Relaxed structures: Re(0001) on LaInO3(001) (orthorhombic perovskite structure)

The metal film is strained to fit the substrate, and the learned potential PET-MAD placed it. DFT then relaxed the substrate's upper half and the film's two nearest planes, with the rest of the film rigid.

The interface (16 In, 16 La, 48 O and 60 Re atoms), relaxed in r2SCAN+rVV10:
140
Lattice="0 8.2191 0 -11.8685 0 0 0 0 29.9424" pbc="T T F"
O -8.086 4.197 5.5
O -2.152 4.197 5.5
O -8.086 8.13 5.5
O -2.152 8.13 5.5
O -11.554 2.054 5.646
O -5.62 2.054 5.646
La -9.175 2.054 6.011
La -3.24 2.054 6.011
La -9.125 6.163 6.271
La -3.191 6.163 6.271
In -6.187 0.082 6.353
In -0.253 0.082 6.353
In -6.187 4.025 6.353
In -0.253 4.025 6.353
O -11.597 6.163 6.522
O -5.663 6.163 6.522
O -10.207 0.404 7.445
O -4.272 0.404 7.445
O -10.206 3.704 7.445
O -4.272 3.704 7.445
O -7.026 0.353 8.255
O -1.092 0.353 8.255
O -7.026 3.756 8.256
O -1.091 3.756 8.256
O -8.638 6.164 8.518
O -2.704 6.164 8.518
In -8.923 0.009 9.166
In -2.988 0.009 9.166
La -11.576 2.054 9.151
La -5.642 2.054 9.151
In -8.922 4.099 9.167
In -2.988 4.099 9.167
La -6.223 6.164 9.259
La -0.289 6.164 9.259
O -9.187 2.054 9.793
O -3.253 2.054 9.793
O -10.692 4.597 10.318
O -4.758 4.597 10.318
O -10.692 7.732 10.318
O -4.758 7.732 10.318
O -7.758 4.618 10.918
O -7.732 7.712 10.898
O -1.803 7.694 10.914
O -1.826 4.591 10.952
O -6.216 2.062 11.476
O -0.309 2.055 11.464
La -9.237 6.193 11.892
In -5.967 0.015 12.005
In -5.99 4.114 12.04
In -0.053 4.084 12.041
La -3.273 6.173 11.97
In -0.06 8.213 12.052
La -8.678 2.071 12.222
La -2.772 2.059 12.21
O -11.663 6.154 12.646
O -5.681 6.161 12.552
O -10.115 0.457 13.139
O -4.233 0.402 13.296
O -4.257 3.669 13.321
O -10.274 3.654 13.428
O -7.221 0.368 13.745
O -1.385 0.61 13.699
O -7.295 3.595 13.697
O -1.313 3.617 13.837
O -8.555 6.112 14.123
O -2.652 6.168 14.255
La -11.592 1.94 14.764
La -5.819 2.028 14.753
La -6.2 6.379 14.755
La -0.34 5.845 14.861
In -9.026 7.965 15.012
In -3.044 4.093 15.091
In -8.843 4.181 15.124
In -2.906 8.204 15.103
O -9.085 1.901 15.391
O -11.184 7.841 15.523
O -3.628 2.036 15.607
O -5.376 8.144 16.028
O -5.668 4.572 16.229
O -11.824 3.825 16.574
Re -8.758 1.506 17.305
Re -11.275 8.003 17.526
Re -4.051 4.87 17.644
Re -4.099 7.622 17.664
Re -6.425 0.529 17.784
Re -1.649 0.974 17.849
Re -3.925 2.14 17.752
Re -6.304 3.336 17.776
Re -1.673 3.787 17.806
Re -1.789 6.512 17.837
Re -8.79 7.083 17.819
Re -8.744 4.234 17.898
Re -11.117 5.331 17.894
Re -11.064 2.46 17.97
Re -6.428 5.946 17.963
Re -9.681 0.261 19.765
Re -4.866 0.778 19.887
Re -7.272 1.915 19.864
Re -2.481 2.406 19.949
Re -4.832 3.5 19.893
Re -2.471 5.116 19.907
Re -4.823 6.26 19.921
Re -0.125 6.737 19.909
Re -2.51 7.862 19.922
Re -0.177 1.207 19.979
Re -9.566 2.936 19.976
Re -0.097 3.994 19.978
Re -7.193 4.652 20.002
Re -9.585 5.741 20.013
Re -7.264 7.419 19.972
Re -6.43 0.483 22.209
Re -1.682 1.031 22.209
Re -8.803 1.579 22.209
Re -4.056 2.127 22.209
Re -11.177 2.675 22.209
Re -6.43 3.223 22.209
Re -1.682 3.771 22.209
Re -8.803 4.319 22.209
Re -4.056 4.867 22.209
Re -11.177 5.415 22.209
Re -6.43 5.963 22.209
Re -1.682 6.511 22.209
Re -8.803 7.059 22.209
Re -4.056 7.607 22.209
Re -11.177 8.155 22.209
Re -9.595 0.118 24.434
Re -4.847 0.666 24.434
Re -0.1 1.214 24.434
Re -7.221 1.762 24.434
Re -2.473 2.31 24.434
Re -9.595 2.858 24.434
Re -4.847 3.406 24.434
Re -0.1 3.954 24.434
Re -7.221 4.502 24.434
Re -2.473 5.05 24.434
Re -9.595 5.598 24.434
Re -4.847 6.145 24.434
Re -0.1 6.693 24.434
Re -7.221 7.241 24.434
Re -2.473 7.789 24.434

The substrate's slab alone (16 In, 16 La and 48 O atoms), relaxed in r2SCAN+rVV10:
80
Lattice="0 8.2191 0 -11.8685 0 0 0 0 29.9424" pbc="T T F"
O -8.086 4.197 5.5
O -2.152 4.197 5.5
O -8.086 8.13 5.5
O -2.152 8.13 5.5
O -11.554 2.054 5.646
O -5.62 2.054 5.646
La -9.175 2.054 6.011
La -3.24 2.054 6.011
La -9.125 6.163 6.271
La -3.191 6.163 6.271
In -6.187 0.082 6.353
In -0.253 0.082 6.353
In -6.187 4.025 6.353
In -0.253 4.025 6.353
O -11.597 6.163 6.522
O -5.663 6.163 6.522
O -10.207 0.404 7.445
O -4.272 0.404 7.445
O -10.206 3.704 7.445
O -4.272 3.704 7.445
O -7.026 0.353 8.255
O -1.092 0.353 8.255
O -7.026 3.756 8.256
O -1.091 3.756 8.256
O -8.638 6.164 8.518
O -2.704 6.164 8.518
In -8.923 0.009 9.166
In -2.988 0.009 9.166
La -11.576 2.054 9.151
La -5.642 2.054 9.151
In -8.922 4.099 9.167
In -2.988 4.099 9.167
La -6.223 6.164 9.259
La -0.289 6.164 9.259
O -9.187 2.054 9.793
O -3.253 2.054 9.793
O -10.692 4.597 10.318
O -4.758 4.597 10.318
O -10.692 7.732 10.318
O -4.758 7.732 10.318
O -7.732 4.644 10.93
O -1.794 4.647 10.926
O -7.729 7.683 10.928
O -1.793 7.679 10.926
O -6.232 2.054 11.461
O -0.304 2.054 11.46
La -9.213 6.167 11.975
La -3.282 6.165 11.974
In -5.977 4.119 12.066
In -0.045 4.12 12.066
In -5.976 8.21 12.066
In -0.044 8.208 12.068
La -8.607 2.054 12.152
La -2.676 2.055 12.154
O -11.584 6.163 12.72
O -5.657 6.164 12.717
O -10.053 0.406 13.031
O -4.116 0.397 13.027
O -10.071 3.68 13.044
O -4.118 3.708 13.027
O -7.187 0.454 13.826
O -1.254 0.461 13.827
O -7.19 3.654 13.823
O -1.256 3.655 13.829
O -8.565 6.163 14.59
O -2.63 6.166 14.599
In -9.044 0.024 14.868
In -3.114 0.025 14.868
La -11.571 2.06 14.921
La -5.656 2.057 14.943
In -9.042 4.087 14.874
In -3.117 4.087 14.868
La -6.08 6.169 15.004
La -0.142 6.165 15.009
O -9.123 2.055 15.392
O -3.223 2.056 15.382
O -10.944 4.291 15.759
O -5.017 4.293 15.755
O -10.95 8.039 15.751
O -5.016 8.036 15.754

The substrate's slab alone (16 In, 16 La and 48 O atoms), relaxed in r2SCAN+rVV10:
80
Lattice="0 8.2191 0 -11.8685 0 0 0 0 29.9424" pbc="T T F"
O -8.086 4.197 5.5
O -2.152 4.197 5.5
O -8.086 8.13 5.5
O -2.152 8.13 5.5
O -11.554 2.054 5.646
O -5.62 2.054 5.646
La -9.175 2.054 6.011
La -3.24 2.054 6.011
La -9.125 6.163 6.271
La -3.191 6.163 6.271
In -6.187 0.082 6.353
In -0.253 0.082 6.353
In -6.187 4.025 6.353
In -0.253 4.025 6.353
O -11.597 6.163 6.522
O -5.663 6.163 6.522
O -10.207 0.404 7.445
O -4.272 0.404 7.445
O -10.206 3.704 7.445
O -4.272 3.704 7.445
O -7.026 0.353 8.255
O -1.092 0.353 8.255
O -7.026 3.756 8.256
O -1.091 3.756 8.256
O -8.638 6.164 8.518
O -2.704 6.164 8.518
In -8.923 0.009 9.166
In -2.988 0.009 9.166
La -11.576 2.054 9.151
La -5.642 2.054 9.151
In -8.922 4.099 9.167
In -2.988 4.099 9.167
La -6.223 6.164 9.259
La -0.289 6.164 9.259
O -9.187 2.054 9.793
O -3.253 2.054 9.793
O -10.692 4.597 10.318
O -4.758 4.597 10.318
O -10.692 7.732 10.318
O -4.758 7.732 10.318
O -7.711 4.656 10.916
O -1.777 4.656 10.916
O -7.711 7.67 10.916
O -1.776 7.67 10.916
O -6.24 2.054 11.456
O -0.306 2.054 11.456
La -9.197 6.164 11.991
La -3.263 6.164 11.991
In -5.965 0.004 12.081
In -0.031 0.004 12.081
La -8.621 2.054 12.11
La -2.687 2.054 12.11
In -5.965 4.105 12.081
In -0.031 4.105 12.081
O -11.605 6.164 12.75
O -5.671 6.164 12.75
O -10.004 0.358 12.997
O -4.069 0.358 12.997
O -10.003 3.749 12.997
O -4.069 3.749 12.997
O -7.253 0.405 13.796
O -1.318 0.405 13.796
O -7.252 3.703 13.796
O -1.318 3.703 13.796
O -8.637 6.163 14.741
O -2.703 6.163 14.741
In -9.163 0.081 14.899
In -3.229 0.081 14.899
In -9.163 4.026 14.898
In -3.229 4.026 14.898
La -6.165 6.163 14.987
La -0.231 6.163 14.987
La -6.214 2.054 15.23
La -0.28 2.054 15.23
O -8.593 2.054 15.601
O -2.658 2.054 15.601
O -11.063 4.192 15.75
O -5.129 4.192 15.75
O -11.063 8.134 15.751
O -5.129 8.134 15.751

The strained film alone (60 Re atoms), relaxed in r2SCAN+rVV10:
60
Lattice="0 8.2191 0 -11.8685 0 0 0 0 29.9424" pbc="T T F"
Re -10.099 0.19 17.976
Re -5.351 0.738 17.976
Re -0.604 1.286 17.976
Re -7.725 1.834 17.976
Re -2.978 2.382 17.976
Re -10.099 2.929 17.976
Re -5.351 3.477 17.976
Re -0.604 4.025 17.976
Re -7.725 4.573 17.976
Re -2.978 5.121 17.976
Re -10.099 5.669 17.976
Re -5.351 6.217 17.976
Re -0.604 6.765 17.976
Re -7.725 7.313 17.976
Re -2.978 7.861 17.976
Re -8.503 0.415 20.079
Re -3.756 0.963 20.079
Re -10.877 1.511 20.079
Re -6.13 2.059 20.079
Re -1.382 2.607 20.079
Re -8.503 3.154 20.079
Re -3.756 3.702 20.079
Re -10.877 4.25 20.079
Re -6.13 4.798 20.079
Re -1.382 5.346 20.079
Re -8.503 5.894 20.079
Re -3.756 6.442 20.079
Re -10.877 6.99 20.079
Re -6.13 7.538 20.079
Re -1.382 8.086 20.079
Re -10.059 0.16 22.371
Re -5.311 0.708 22.371
Re -0.564 1.256 22.371
Re -7.685 1.804 22.371
Re -2.937 2.351 22.371
Re -10.059 2.899 22.371
Re -5.311 3.447 22.371
Re -0.564 3.995 22.371
Re -7.685 4.543 22.371
Re -2.937 5.091 22.371
Re -10.059 5.639 22.371
Re -5.311 6.187 22.371
Re -0.564 6.735 22.371
Re -7.685 7.283 22.371
Re -2.937 7.831 22.371
Re -8.476 0.342 24.596
Re -3.729 0.89 24.596
Re -10.85 1.438 24.596
Re -6.102 1.986 24.596
Re -1.355 2.534 24.596
Re -8.476 3.082 24.596
Re -3.729 3.63 24.596
Re -10.85 4.178 24.596
Re -6.102 4.726 24.596
Re -1.355 5.274 24.596
Re -8.476 5.822 24.596
Re -3.729 6.37 24.596
Re -10.85 6.918 24.596
Re -6.102 7.466 24.596
Re -1.355 8.014 24.596
